Relaxed structures from a DFT study of Si on C's site near the interface of SiO2 on 4H-SiC(11-20)

They can include metastable forms and reference structures, such as a clean host or a free molecule. Learned potentials proposed many of the starting structures, and made any amorphous part.

A periodic cell (C79H4O57Si107), relaxed in r2SCAN:
247
Lattice="10.6618 0 0 0 10.0772 0 0.455 0.5969 26.1351" pbc="T T T"
C 8.03 2.102 0.253
Si 2.897 0.112 0.615
C 2.88 2.03 0.561
Si 1.07 2.588 0.716
Si 6.309 2.708 0.721
Si 4.597 5.166 0.731
C 4.623 7.07 0.696
C 10.105 7.111 0.684
C 1.169 9.452 0.695
C 0.978 4.47 0.754
C 6.34 4.555 0.8
Si 9.958 5.253 0.766
Si 6.435 7.605 0.784
Si 1.222 7.606 0.863
C 6.811 9.441 1.144
Si 8.598 9.572 2.014
Si 0.16 0.154 2.094
Si 9.013 2.6 2.071
C 0.152 2.02 2.206
Si 3.729 2.614 2.186
C 3.704 4.504 2.243
C 3.74 9.572 2.215
Si 5.547 0.104 2.331
C 5.509 1.996 2.27
C 9.036 4.508 2.258
Si 1.929 5.105 2.287
Si 7.238 5.091 2.336
C 7.256 6.921 2.314
Si 9.063 7.46 2.253
Si 3.747 7.67 2.275
C 2.003 6.98 2.369
C 2.802 2.002 3.737
C 0.979 9.552 3.725
Si 2.793 0.111 3.752
C 8.119 2.06 3.755
Si 1.018 2.618 3.776
Si 6.342 2.632 3.824
C 1.031 4.492 3.816
Si 4.574 5.146 3.803
Si 9.918 5.096 3.824
C 4.606 7.043 3.813
C 9.937 6.988 3.826
Si 1.032 7.654 3.817
Si 6.378 7.659 3.84
C 6.335 4.498 3.852
C 6.271 9.552 3.937
Si 8.003 0.182 3.993
C 0.124 2.006 5.319
Si 3.671 2.631 5.312
Si 9.012 2.647 5.315
C 3.677 4.521 5.335
Si 1.904 5.15 5.349
Si 3.68 7.672 5.338
Si 9.021 7.664 5.344
C 3.626 9.559 5.338
Si 0.116 10.193 5.311
C 5.442 2.002 5.356
C 9.016 4.52 5.36
Si 7.239 5.146 5.366
C 1.907 7.048 5.359
C 7.252 7.039 5.368
C 9.011 9.558 5.395
Si 5.395 10.187 5.407
C 2.778 2.014 6.855
C 8.114 2.012 6.861
Si 1.004 2.637 6.872
Si 6.334 2.636 6.887
C 1.013 4.525 6.885
C 6.344 4.524 6.895
Si 4.568 5.157 6.875
Si 9.903 5.161 6.887
C 4.572 7.052 6.871
C 9.905 7.054 6.886
Si 1.015 7.679 6.886
Si 6.347 7.678 6.892
C 0.992 9.568 6.87
C 6.327 9.564 6.917
Si 2.76 10.196 6.873
Si 8.11 10.194 6.914
C 5.443 2.019 8.428
C 10.773 2.022 8.421
Si 3.665 2.642 8.399
Si 8.999 2.646 8.409
C 3.678 4.53 8.412
C 9.01 4.533 8.417
Si 1.903 5.163 8.422
Si 7.235 5.163 8.425
C 1.905 7.06 8.419
C 7.239 7.056 8.421
Si 3.68 7.682 8.403
Si 9.013 7.683 8.421
C 3.662 9.571 8.41
C 8.997 9.57 8.44
Si 5.44 10.201 8.438
Si 10.769 10.204 8.416
C 2.771 2.02 9.929
Si 4.571 5.166 9.949
Si 9.904 5.169 9.948
C 4.577 7.059 9.928
Si 2.773 10.204 9.947
C 8.104 2.027 9.95
Si 6.328 2.65 9.969
Si 0.998 2.651 9.97
C 1.016 4.538 9.963
C 6.347 4.537 9.963
C 9.911 7.063 9.952
Si 1.019 7.691 9.954
Si 6.352 7.689 9.95
C 0.996 9.583 9.958
C 6.329 9.578 9.969
Si 8.105 10.208 9.964
C 5.427 2.035 11.513
C 10.758 2.047 11.535
Si 3.652 2.647 11.461
Si 8.988 2.659 11.486
C 3.682 4.529 11.483
C 9.021 4.546 11.481
Si 1.916 5.176 11.499
Si 7.244 5.175 11.491
C 1.916 7.071 11.483
C 7.268 7.071 11.474
Si 3.69 7.681 11.454
Si 9.038 7.702 11.489
C 3.661 9.571 11.485
C 8.993 9.588 11.495
Si 5.426 10.22 11.495
Si 10.766 10.225 11.503
C 2.719 2.007 12.942
C 4.638 7.008 12.924
C 8.066 2.02 13.017
C 6.365 4.545 13.046
Si 4.584 5.132 13.024
Si 9.938 5.204 12.993
C 9.942 7.086 13.031
Si 1.06 7.716 13.033
Si 6.372 7.713 12.981
C 0.984 9.592 13.039
C 6.291 9.604 13.023
Si 2.749 10.206 13.015
Si 8.069 10.2 13.023
Si 1.002 2.697 13.088
Si 6.314 2.663 13.067
C 1.066 4.594 13.072
Si 3.847 7.658 14.419
Si 3.548 2.574 14.466
Si 8.956 2.71 14.458
C 9.024 4.59 14.5
Si 7.275 5.28 14.521
C 7.251 7.14 14.527
C 2.065 7.183 14.549
C 3.709 9.5 14.5
C 8.974 9.534 14.503
Si 10.683 10.192 14.544
C 5.336 2.023 14.596
C 10.698 2.011 14.614
C 3.707 4.478 14.603
Si 1.978 5.304 14.621
Si 9.009 7.68 14.555
Si 5.431 10.207 14.606
H 8.486 9.908 15.411
H 2.844 2.068 15.66
O 4.75 7.247 15.757
O 3.046 9.462 15.824
O 5.441 2.684 15.91
O 0.947 5.032 15.85
O 6.424 4.988 15.883
Si 10.003 5.295 15.938
O 9.691 6.905 15.881
O 0.548 9.437 15.895
O 6.183 9.458 15.862
O 8.41 2.327 15.973
O 0.301 2.41 16.025
Si 4.968 4.282 16
Si 6.283 7.812 15.991
Si 1.777 8.383 15.972
Si 9.636 2.794 16.957
O 9.573 4.412 17.241
O 4.322 4.669 17.416
O 6.936 7.516 17.448
O 1.695 7.566 17.351
O 9.589 2.056 18.354
Si 1.793 7.854 18.932
Si 7.192 8.225 18.894
O 8.655 8.947 18.911
Si 4.585 4.334 18.965
O 5.894 9.179 19.137
O 4.123 2.822 19.224
O 3.382 8.082 19.178
O 0.71 9.031 19.244
O 6.168 4.446 19.277
O 3.674 10.47 19.664
Si 9.283 2.149 19.933
O 3.734 5.312 19.903
O 1.438 6.58 19.87
Si 4.444 9.093 19.853
Si 9.912 9.265 19.916
O 1.735 2.148 20.149
O 7.22 7.207 20.133
Si 3.315 1.837 20.186
O 7.74 2.532 20.222
O 9.707 0.694 20.46
Si 6.897 3.857 20.604
O 10.162 3.259 20.699
Si 2.481 5.763 20.813
O 9.904 8.354 21.249
Si 0.991 3.058 21.264
O 7.817 4.997 21.27
O 1.704 4.496 21.426
O 4.633 8.698 21.411
Si 7.224 6.469 21.564
O 5.722 3.585 21.674
O 3.697 1.968 21.75
O 3.072 6.654 22.034
O 5.712 6.415 22.136
O 6.102 1.176 22.389
Si 4.465 7.411 22.38
Si 5.042 2.395 22.504
O 1.017 2.328 22.723
O 8.125 7.192 22.689
Si 9.14 8.445 22.664
O 8.286 9.819 22.717
Si 7.438 0.988 23.259
O 8.339 2.342 23.413
O 4.508 7.902 23.915
O 10.2 8.301 23.882
O 4.673 2.846 24.004
O 10.207 3.973 24.007
Si 0.946 3.168 24.105
O 2.36 3.967 24.286
O 7.611 4.714 24.308
Si 8.73 3.496 24.524
O 6.882 0.78 24.753
Si 3.752 3.611 25.098
Si 4.068 8.332 25.397
Si 10.338 8.932 25.366
O 9.197 10.062 25.441
O 4.367 5.068 25.53
Si 7.77 5.817 25.519
O 7.525 7.448 25.547
O 1.028 9.883 25.486
O 4.055 9.976 25.497
O 0.805 2.448 25.557
O 9.363 5.569 25.706
O 2.578 7.716 25.699
H 5.895 2.865 25.768
Si 7.968 0.919 25.95
H 1.956 5.493 26.029

A periodic cell (C79H4O57Si107, charge +1, net moment 1 μB), relaxed in r2SCAN:
247
Lattice="10.6618 0 0 0 10.0772 0 0.455 0.5969 26.1351" pbc="T T T"
C 7.992 2.112 0.245
Si 2.88 0.116 0.63
C 2.857 2.026 0.565
Si 1.048 2.572 0.71
Si 6.275 2.717 0.719
Si 4.571 5.166 0.731
C 4.594 7.065 0.696
C 10.117 7.08 0.692
C 1.141 9.437 0.71
C 0.965 4.454 0.758
C 6.316 4.561 0.79
Si 9.947 5.23 0.76
Si 6.39 7.607 0.782
Si 1.227 7.584 0.878
C 6.701 9.452 1.142
Si 8.571 9.531 1.829
Si 8.997 2.605 2.072
Si 0.184 0.15 2.162
C 0.131 2.008 2.213
Si 3.706 2.618 2.191
C 3.689 4.503 2.245
Si 9.052 7.434 2.241
C 3.711 9.57 2.228
Si 5.498 0.112 2.337
C 5.485 2.001 2.269
C 9.022 4.504 2.251
Si 1.917 5.096 2.292
Si 7.22 5.087 2.329
C 7.242 6.92 2.302
Si 3.737 7.666 2.282
C 1.999 6.971 2.38
C 2.789 2.002 3.74
C 8.115 2.056 3.737
C 0.987 9.546 3.744
Si 2.794 0.113 3.766
Si 1.009 2.621 3.786
Si 6.326 2.634 3.819
C 1.02 4.492 3.817
C 6.33 4.496 3.846
Si 4.566 5.144 3.805
Si 9.909 5.095 3.821
C 4.606 7.042 3.81
C 9.928 6.994 3.814
Si 1.031 7.646 3.826
Si 6.377 7.65 3.837
C 6.301 9.55 3.907
Si 8.015 0.206 3.952
C 0.121 2.005 5.32
C 5.442 2 5.349
Si 3.667 2.632 5.316
Si 9.014 2.648 5.317
C 3.674 4.521 5.333
Si 3.683 7.668 5.341
Si 9.016 7.658 5.338
C 3.645 9.557 5.331
C 9.013 9.558 5.339
Si 0.123 10.196 5.322
C 9.011 4.519 5.351
Si 1.902 5.148 5.354
Si 7.234 5.144 5.366
C 1.907 7.046 5.358
C 7.25 7.037 5.361
Si 5.415 10.189 5.406
C 8.114 2.012 6.85
C 2.779 2.014 6.853
Si 1.006 2.638 6.878
Si 6.333 2.638 6.887
C 1.012 4.525 6.883
C 6.342 4.524 6.89
Si 4.567 5.156 6.879
Si 9.903 5.161 6.885
C 4.573 7.051 6.867
C 9.904 7.056 6.874
Si 1.017 7.678 6.888
Si 6.348 7.674 6.892
C 0.999 9.567 6.865
C 6.334 9.563 6.908
Si 2.771 10.197 6.875
Si 8.109 10.198 6.898
C 5.445 2.019 8.422
C 10.775 2.022 8.418
Si 3.667 2.643 8.402
Si 9.002 2.647 8.407
C 3.678 4.531 8.409
C 9.011 4.534 8.409
Si 1.904 5.164 8.424
Si 7.236 5.163 8.426
C 1.907 7.06 8.415
C 7.241 7.056 8.415
Si 3.682 7.682 8.405
Si 9.014 7.682 8.417
C 3.667 9.571 8.405
C 9.003 9.571 8.415
Si 5.444 10.202 8.437
Si 10.776 10.206 8.416
C 2.774 2.021 9.926
C 8.107 2.027 9.941
Si 9.906 5.171 9.945
C 4.58 7.06 9.923
C 9.913 7.065 9.942
Si 6.355 7.689 9.949
Si 2.776 10.206 9.947
Si 1.001 2.652 9.973
Si 6.331 2.651 9.968
C 1.018 4.539 9.96
C 6.349 4.538 9.958
Si 4.573 5.167 9.95
Si 1.021 7.692 9.954
C 0.999 9.584 9.953
C 6.333 9.579 9.961
Si 8.108 10.21 9.954
C 5.43 2.036 11.507
C 10.761 2.049 11.532
Si 3.655 2.649 11.461
Si 8.991 2.66 11.481
C 3.685 4.531 11.48
C 9.024 4.548 11.474
Si 1.919 5.178 11.499
Si 7.247 5.176 11.49
C 1.919 7.072 11.477
C 7.271 7.072 11.468
Si 3.693 7.682 11.454
Si 9.041 7.704 11.484
C 3.666 9.572 11.479
C 8.997 9.59 11.481
Si 5.429 10.222 11.492
Si 10.77 10.227 11.502
C 2.723 2.01 12.94
C 4.643 7.01 12.919
C 8.069 2.022 13.006
C 6.368 4.547 13.041
Si 4.587 5.135 13.024
Si 9.942 5.207 12.989
C 9.946 7.089 13.023
Si 1.064 7.719 13.03
Si 6.375 7.715 12.979
C 0.988 9.595 13.035
C 6.296 9.607 13.016
Si 2.753 10.209 13.013
Si 8.073 10.203 13.015
Si 1.006 2.699 13.09
Si 6.317 2.666 13.064
C 1.07 4.596 13.069
Si 8.958 2.713 14.448
Si 3.853 7.66 14.417
Si 3.552 2.576 14.466
C 9.029 4.593 14.492
Si 7.281 5.283 14.516
C 7.255 7.143 14.522
C 2.07 7.185 14.542
Si 9.014 7.683 14.549
C 3.715 9.503 14.495
C 8.978 9.537 14.493
Si 10.686 10.194 14.543
C 5.34 2.026 14.593
C 10.699 2.013 14.614
C 3.712 4.481 14.603
Si 1.982 5.306 14.62
Si 5.436 10.21 14.603
H 8.486 9.911 15.399
H 2.845 2.069 15.657
O 0.951 5.032 15.847
O 4.756 7.251 15.755
O 3.049 9.467 15.816
O 5.444 2.686 15.907
O 6.433 4.99 15.879
Si 10.007 5.298 15.932
O 9.698 6.908 15.872
O 0.55 9.434 15.893
O 6.189 9.463 15.857
O 8.399 2.333 15.957
O 0.29 2.411 16.027
Si 4.976 4.285 15.998
Si 6.29 7.817 15.988
Si 1.784 8.385 15.965
Si 9.618 2.801 16.948
O 9.568 4.419 17.234
O 1.72 7.56 17.34
O 4.345 4.674 17.421
O 6.948 7.529 17.446
O 9.535 2.066 18.346
Si 1.829 7.845 18.919
Si 7.21 8.228 18.893
O 8.683 8.931 18.933
Si 4.607 4.324 18.965
O 5.922 9.195 19.15
O 4.131 2.814 19.214
O 3.417 8.078 19.167
O 0.749 9.023 19.236
O 6.191 4.414 19.29
O 3.683 10.466 19.693
Si 9.287 2.145 19.93
O 3.767 5.298 19.92
O 1.471 6.572 19.858
Si 4.467 9.093 19.853
Si 9.957 9.264 19.907
O 1.73 2.15 20.13
O 7.218 7.197 20.127
Si 3.31 1.841 20.175
O 7.748 2.502 20.291
O 9.766 0.699 20.436
Si 6.909 3.845 20.627
O 10.163 3.27 20.683
Si 2.501 5.755 20.808
Si 0.991 3.062 21.245
O 7.825 4.995 21.289
O 9.967 8.366 21.263
O 1.712 4.494 21.425
O 4.651 8.691 21.412
Si 7.227 6.469 21.559
O 3.664 2.012 21.747
O 5.732 3.591 21.703
O 3.082 6.646 22.038
O 5.726 6.415 22.16
O 6.035 1.173 22.426
Si 4.472 7.408 22.378
Si 5.005 2.417 22.508
O 8.269 9.873 22.541
Si 9.11 8.495 22.612
O 0.994 2.333 22.712
O 8.131 7.222 22.674
Si 7.429 0.992 23.178
O 8.283 2.358 23.414
O 4.499 7.909 23.916
O 10.04 8.495 23.942
O 4.647 2.846 24.019
O 10.18 3.97 24.007
Si 0.922 3.166 24.093
O 2.328 3.971 24.292
O 7.586 4.733 24.302
Si 8.698 3.514 24.509
O 7.029 0.58 24.683
Si 3.719 3.614 25.098
Si 4.051 8.331 25.391
Si 10.345 8.927 25.444
O 0.778 2.441 25.55
O 4.34 5.065 25.535
Si 7.749 5.833 25.513
O 1.03 9.884 25.492
O 4.028 9.977 25.512
O 7.511 7.466 25.552
O 9.342 5.578 25.702
O 2.561 7.711 25.698
H 5.886 2.824 25.76
Si 7.886 0.954 25.975
H 1.941 5.472 26.03
O 9.288 10.085 25.989

A periodic cell (C79H4O57Si107, charge +1, net moment 1 μB), relaxed in r2SCAN:
247
Lattice="10.6618 0 0 0 10.0772 0 0.455 0.5969 26.1351" pbc="T T T"
Si 8.014 0.337 0.391
C 8.077 2.198 0.408
C 6.373 9.533 0.491
Si 2.837 0.168 0.587
C 2.835 2.08 0.559
C 4.541 7.086 0.636
Si 6.337 7.623 0.622
Si 1.042 2.664 0.728
Si 6.302 2.741 0.715
Si 4.553 5.195 0.692
Si 9.922 5.305 0.722
C 10.054 7.162 0.661
C 1.106 9.488 0.713
C 0.951 4.54 0.751
C 6.312 4.595 0.766
Si 1.167 7.637 0.861
Si 5.456 0.169 2.124
Si 9.018 2.719 2.101
C 5.477 2.052 2.237
Si 3.703 2.676 2.172
C 3.682 4.558 2.225
C 9.025 4.613 2.247
C 7.218 7.045 2.199
Si 9.041 7.492 2.215
Si 3.72 7.716 2.235
C 3.679 9.623 2.182
Si 8.983 9.645 2.169
Si 0.384 0.276 2.253
C 0.171 2.115 2.253
Si 1.911 5.164 2.281
Si 7.211 5.181 2.279
C 1.979 7.036 2.354
C 2.815 2.063 3.739
C 6.328 9.616 3.724
Si 2.852 0.174 3.773
C 8.126 2.145 3.75
Si 1.04 2.705 3.809
Si 6.335 2.703 3.785
C 1.034 4.567 3.821
C 6.337 4.575 3.807
Si 4.569 5.208 3.777
Si 9.921 5.175 3.819
C 4.604 7.107 3.768
C 9.934 7.059 3.804
Si 1.045 7.71 3.822
Si 6.378 7.72 3.759
C 1.084 9.611 3.806
Si 8.039 0.295 3.99
Si 0.149 0.184 5.34
Si 5.456 0.175 5.319
C 0.138 2.071 5.327
C 5.47 2.062 5.321
Si 3.692 2.693 5.304
Si 9.027 2.719 5.323
C 3.692 4.581 5.318
C 9.022 4.587 5.345
Si 7.243 5.21 5.335
C 7.254 7.109 5.305
Si 3.705 7.724 5.318
Si 9.027 7.726 5.327
C 3.703 9.613 5.315
Si 1.919 5.212 5.351
C 1.927 7.106 5.351
C 9.027 9.626 5.378
C 2.803 2.069 6.84
C 4.592 7.105 6.847
C 6.364 9.62 6.846
Si 2.805 0.175 6.863
Si 8.14 0.177 6.911
C 8.135 2.069 6.855
Si 1.026 2.695 6.879
Si 6.357 2.694 6.87
C 1.029 4.582 6.878
C 6.36 4.582 6.868
Si 4.585 5.211 6.864
Si 9.918 5.22 6.879
C 9.919 7.114 6.863
Si 1.035 7.734 6.882
Si 6.366 7.73 6.854
C 1.03 9.623 6.869
C 5.467 2.069 8.403
C 10.797 2.072 8.417
Si 3.689 2.693 8.391
Si 9.023 2.699 8.409
C 3.697 4.58 8.397
C 9.029 4.586 8.404
Si 1.922 5.214 8.419
Si 7.253 5.214 8.409
C 1.925 7.11 8.408
C 7.257 7.11 8.387
Si 3.702 7.729 8.39
Si 9.032 7.734 8.41
C 3.693 9.618 8.391
C 9.026 9.622 8.425
Si 5.467 10.252 8.401
Si 10.8 10.256 8.42
C 2.796 2.064 9.915
C 8.127 2.072 9.941
C 6.367 4.582 9.943
Si 4.591 5.21 9.941
Si 9.924 5.215 9.943
C 4.597 7.104 9.91
C 9.93 7.109 9.936
Si 1.039 7.735 9.95
Si 6.372 7.733 9.93
C 6.354 9.623 9.934
Si 2.799 10.249 9.939
Si 1.022 2.697 9.969
Si 6.352 2.695 9.956
C 1.036 4.583 9.955
C 1.022 9.627 9.951
Si 8.13 10.254 9.956
Si 3.71 7.719 11.445
C 5.452 2.073 11.495
C 10.78 2.087 11.527
Si 3.675 2.687 11.453
Si 9.01 2.699 11.484
C 3.703 4.569 11.472
C 9.041 4.586 11.471
Si 1.936 5.216 11.496
Si 7.264 5.214 11.481
C 1.936 7.11 11.473
C 7.286 7.111 11.454
Si 9.057 7.741 11.481
C 3.685 9.609 11.472
C 9.014 9.628 11.482
Si 5.449 10.258 11.478
Si 10.789 10.265 11.5
C 2.742 2.041 12.93
C 4.656 7.043 12.912
C 8.09 2.054 13.012
C 6.384 4.577 13.033
Si 4.604 5.166 13.02
Si 9.956 5.238 12.991
C 9.959 7.121 13.021
Si 1.078 7.75 13.029
Si 6.39 7.745 12.97
C 1.005 9.626 13.03
C 6.312 9.637 13.007
Si 2.771 10.239 13.011
Si 8.09 10.234 13.016
Si 1.025 2.732 13.084
Si 6.337 2.696 13.057
C 1.086 4.628 13.064
Si 3.862 7.685 14.413
Si 3.571 2.602 14.458
Si 8.979 2.739 14.462
C 9.042 4.618 14.497
Si 7.293 5.307 14.515
C 2.08 7.212 14.543
C 7.267 7.166 14.515
C 3.726 9.528 14.499
C 8.993 9.565 14.494
Si 10.703 10.224 14.538
C 5.361 2.046 14.587
C 10.725 2.043 14.607
C 3.728 4.505 14.599
Si 1.997 5.333 14.617
Si 9.026 7.709 14.552
Si 5.455 10.227 14.603
H 8.504 9.94 15.402
H 2.869 2.087 15.649
O 4.76 7.261 15.746
O 0.965 5.058 15.844
O 3.066 9.48 15.824
O 5.469 2.704 15.896
O 6.438 5.012 15.875
Si 10.02 5.318 15.939
O 9.706 6.929 15.874
O 0.568 9.469 15.888
O 6.203 9.467 15.855
O 8.447 2.346 15.978
O 0.337 2.435 16.015
Si 4.986 4.299 16.001
Si 6.296 7.819 15.986
Si 1.789 8.407 15.975
Si 9.678 2.807 16.963
O 9.602 4.427 17.241
O 1.669 7.584 17.347
O 4.337 4.641 17.427
O 6.934 7.476 17.439
O 9.664 2.056 18.356
Si 1.745 7.78 18.945
Si 7.165 8.135 18.913
O 8.615 8.874 18.947
Si 4.543 4.261 18.975
O 5.86 9.078 19.141
O 4.023 2.769 19.223
O 3.33 7.998 19.208
O 6.113 4.319 19.334
O 0.653 8.923 19.328
O 3.659 10.4 19.631
O 1.397 6.469 19.84
Si 4.407 9.013 19.845
Si 9.295 2.09 19.924
O 3.721 5.255 19.922
Si 9.85 9.197 19.968
O 7.192 7.101 20.149
Si 3.277 1.746 20.195
O 1.692 2.032 20.196
O 7.74 2.425 20.163
O 9.686 0.638 20.472
Si 6.869 3.696 20.623
O 10.135 3.185 20.758
Si 2.446 5.687 20.805
Si 0.973 2.974 21.295
O 7.75 4.859 21.297
O 9.749 8.351 21.336
O 1.698 4.409 21.433
O 4.606 8.631 21.404
Si 7.179 6.339 21.573
O 5.79 3.284 21.735
O 3.676 1.835 21.759
O 3.019 6.597 22.025
O 5.663 6.334 22.157
Si 4.417 7.347 22.363
Si 4.973 2.227 22.609
O 8.117 6.987 22.725
O 1.018 2.268 22.772
Si 8.997 8.338 22.752
O 5.865 0.917 22.865
O 7.983 9.577 22.996
Si 7.153 0.636 23.788
O 7.997 2.034 23.895
O 4.427 7.878 23.893
O 10.141 8.272 23.914
O 4.533 2.88 24.015
O 10.022 3.756 23.973
Si 0.844 3.123 24.128
O 2.212 4.012 24.323
O 7.55 4.603 24.346
Si 8.598 3.348 24.642
Si 3.638 3.666 25.081
O 6.399 10.388 25.239
Si 3.964 8.346 25.346
O 9.097 10.12 25.303
O 7.456 7.422 25.436
Si 10.265 8.975 25.353
O 3.867 9.99 25.447
O 4.301 5.098 25.508
Si 7.746 5.797 25.453
O 0.736 2.483 25.626
O 9.352 5.601 25.645
O 0.896 10.008 25.572
H 5.98 2.842 25.713
O 2.465 7.755 25.664
H 1.93 5.551 26.022

A periodic cell (C79H4O57Si107, charge +2), relaxed in r2SCAN:
247
Lattice="10.6618 0 0 0 10.0772 0 0.455 0.5969 26.1351" pbc="T T T"
C 7.975 2.117 0.24
Si 2.863 0.124 0.645
C 2.836 2.024 0.569
Si 1.028 2.566 0.698
Si 6.257 2.719 0.708
Si 4.552 5.163 0.724
Si 9.932 5.22 0.746
C 4.569 7.062 0.689
C 10.102 7.072 0.683
C 1.089 9.425 0.731
C 0.949 4.447 0.761
C 6.3 4.56 0.777
Si 6.361 7.592 0.765
Si 1.21 7.566 0.885
C 6.663 9.448 1.117
Si 8.494 9.472 1.757
Si 8.978 2.613 2.062
Si 0.222 0.164 2.221
C 0.108 1.997 2.218
Si 3.693 2.621 2.191
C 3.68 4.503 2.244
C 9.011 4.505 2.242
Si 9.043 7.401 2.233
C 3.702 9.569 2.232
Si 5.485 0.118 2.326
C 5.475 2.003 2.263
Si 1.908 5.09 2.292
Si 7.205 5.08 2.318
C 7.225 6.914 2.289
Si 3.729 7.662 2.281
C 1.991 6.966 2.381
C 2.783 2.003 3.741
C 8.115 2.071 3.734
Si 2.807 0.119 3.775
Si 1.004 2.626 3.799
Si 6.314 2.64 3.815
C 1.014 4.491 3.816
C 6.326 4.497 3.841
Si 4.561 5.144 3.804
Si 9.903 5.092 3.82
C 4.605 7.044 3.805
C 9.923 6.993 3.806
Si 1.031 7.636 3.831
Si 6.379 7.638 3.832
C 0.994 9.542 3.761
C 6.343 9.549 3.873
Si 8.033 0.254 3.973
Si 0.135 0.126 5.342
C 0.122 2.009 5.326
C 5.445 2 5.344
Si 3.667 2.635 5.321
Si 9.019 2.66 5.328
C 3.675 4.522 5.331
C 9.011 4.524 5.348
Si 3.688 7.665 5.343
Si 9.016 7.653 5.337
C 3.666 9.556 5.322
C 9.024 9.561 5.314
Si 1.902 5.147 5.359
Si 7.232 5.144 5.367
C 1.91 7.045 5.357
C 7.251 7.038 5.355
Si 5.437 10.194 5.406
C 8.117 2.015 6.847
C 2.784 2.015 6.852
Si 1.011 2.643 6.889
Si 6.336 2.642 6.891
C 1.015 4.528 6.883
C 6.344 4.526 6.887
Si 4.569 5.157 6.883
Si 9.906 5.165 6.889
C 4.577 7.053 6.865
C 9.908 7.061 6.867
Si 1.022 7.678 6.893
Si 6.352 7.672 6.895
C 1.013 9.568 6.865
C 6.344 9.563 6.901
Si 2.785 10.201 6.882
Si 8.112 10.205 6.904
C 5.451 2.021 8.419
C 10.781 2.024 8.419
Si 3.673 2.646 8.408
Si 9.009 2.651 8.414
C 3.683 4.533 8.409
C 9.015 4.537 8.407
Si 1.909 5.166 8.431
Si 7.24 5.165 8.43
C 1.912 7.062 8.414
C 7.246 7.058 8.411
Si 3.687 7.683 8.41
Si 9.019 7.682 8.419
C 3.676 9.572 8.403
C 9.014 9.572 8.405
Si 5.45 10.205 8.441
Si 10.787 10.209 8.424
C 2.78 2.023 9.926
C 8.113 2.03 9.939
Si 9.912 5.173 9.95
C 4.586 7.062 9.922
C 9.918 7.068 9.939
Si 1.008 2.655 9.98
Si 6.337 2.654 9.972
C 1.023 4.541 9.96
C 6.354 4.54 9.956
Si 4.579 5.169 9.955
Si 1.027 7.694 9.959
Si 6.36 7.691 9.953
C 1.007 9.586 9.953
C 6.342 9.581 9.957
Si 2.783 10.208 9.952
Si 8.115 10.214 9.956
C 5.437 2.038 11.506
C 10.768 2.051 11.533
Si 3.661 2.652 11.466
Si 8.999 2.663 11.485
C 3.691 4.533 11.481
C 9.03 4.55 11.473
Si 1.926 5.181 11.505
Si 7.253 5.179 11.494
C 1.925 7.074 11.477
C 7.278 7.075 11.467
Si 3.699 7.684 11.458
Si 9.047 7.705 11.487
C 3.673 9.574 11.478
C 9.005 9.592 11.477
Si 5.436 10.224 11.495
Si 10.777 10.23 11.507
C 2.729 2.012 12.941
C 4.649 7.012 12.92
C 8.076 2.024 13.003
C 6.375 4.549 13.041
Si 4.594 5.137 13.029
Si 9.949 5.21 12.992
C 9.952 7.092 13.021
Si 1.071 7.721 13.034
Si 6.382 7.718 12.982
C 0.995 9.598 13.036
C 6.303 9.609 13.015
Si 2.76 10.211 13.017
Si 8.079 10.206 13.016
Si 1.012 2.703 13.097
Si 6.324 2.669 13.067
C 1.077 4.598 13.07
Si 8.963 2.716 14.447
Si 3.86 7.662 14.42
Si 3.559 2.579 14.471
C 9.036 4.595 14.491
Si 7.288 5.285 14.519
C 7.262 7.145 14.523
C 2.077 7.187 14.542
C 3.722 9.505 14.496
C 8.985 9.539 14.492
Si 10.693 10.196 14.548
C 5.348 2.028 14.595
C 10.704 2.015 14.619
C 3.718 4.483 14.606
Si 1.989 5.309 14.625
Si 9.021 7.685 14.552
Si 5.444 10.213 14.607
H 8.489 9.915 15.396
H 2.848 2.071 15.659
O 0.957 5.031 15.849
O 4.764 7.252 15.755
O 3.055 9.47 15.815
O 5.45 2.688 15.908
O 6.44 4.992 15.88
Si 10.013 5.299 15.935
O 9.706 6.91 15.872
O 0.556 9.433 15.895
O 6.198 9.464 15.858
O 8.396 2.337 15.95
O 0.287 2.413 16.032
Si 4.984 4.288 16.002
Si 6.297 7.819 15.992
Si 1.791 8.386 15.966
Si 9.61 2.804 16.948
O 9.568 4.421 17.234
O 1.736 7.555 17.336
O 4.358 4.675 17.428
O 6.956 7.533 17.451
O 9.508 2.067 18.344
Si 1.849 7.835 18.915
Si 7.22 8.23 18.898
O 8.697 8.925 18.946
Si 4.618 4.309 18.967
O 4.151 2.793 19.204
O 3.438 8.064 19.165
O 0.771 9.016 19.233
O 5.936 9.202 19.159
O 6.2 4.399 19.304
O 3.673 10.453 19.711
Si 9.288 2.138 19.93
O 3.773 5.268 19.935
O 1.486 6.564 19.855
Si 4.477 9.089 19.852
Si 9.981 9.262 19.902
O 1.732 2.163 20.111
O 7.22 7.196 20.133
Si 3.308 1.839 20.163
O 7.752 2.481 20.328
O 9.799 0.701 20.428
Si 6.917 3.834 20.641
O 10.16 3.272 20.676
Si 2.507 5.744 20.809
Si 0.99 3.064 21.231
O 7.83 4.989 21.301
O 9.998 8.371 21.271
O 1.706 4.494 21.439
O 4.662 8.684 21.413
Si 7.233 6.465 21.561
O 3.647 2.032 21.74
O 5.746 3.585 21.728
O 3.09 6.634 22.041
O 5.74 6.416 22.183
Si 4.476 7.402 22.373
O 8.231 9.874 22.441
O 5.992 1.157 22.459
Si 4.985 2.421 22.508
Si 9.093 8.513 22.581
O 0.983 2.327 22.703
O 8.148 7.219 22.674
Si 7.419 0.976 23.135
O 8.257 2.347 23.406
O 4.484 7.913 23.917
O 4.624 2.84 24.026
O 10.161 3.967 23.997
O 9.969 8.594 23.957
Si 0.903 3.161 24.076
O 2.302 3.975 24.299
O 7.565 4.729 24.292
Si 8.678 3.513 24.479
O 7.108 10.574 24.649
Si 3.695 3.614 25.09
Si 4.024 8.327 25.382
O 0.754 2.44 25.543
O 4.318 5.061 25.535
Si 7.733 5.831 25.496
O 7.494 7.465 25.543
Si 10.333 8.935 25.455
O 1.009 9.905 25.518
O 3.977 9.975 25.523
O 9.326 5.58 25.69
O 2.53 7.716 25.696
H 5.877 2.798 25.751
Si 7.862 0.975 25.959
H 1.929 5.454 26.028
O 9.313 10.119 26.11
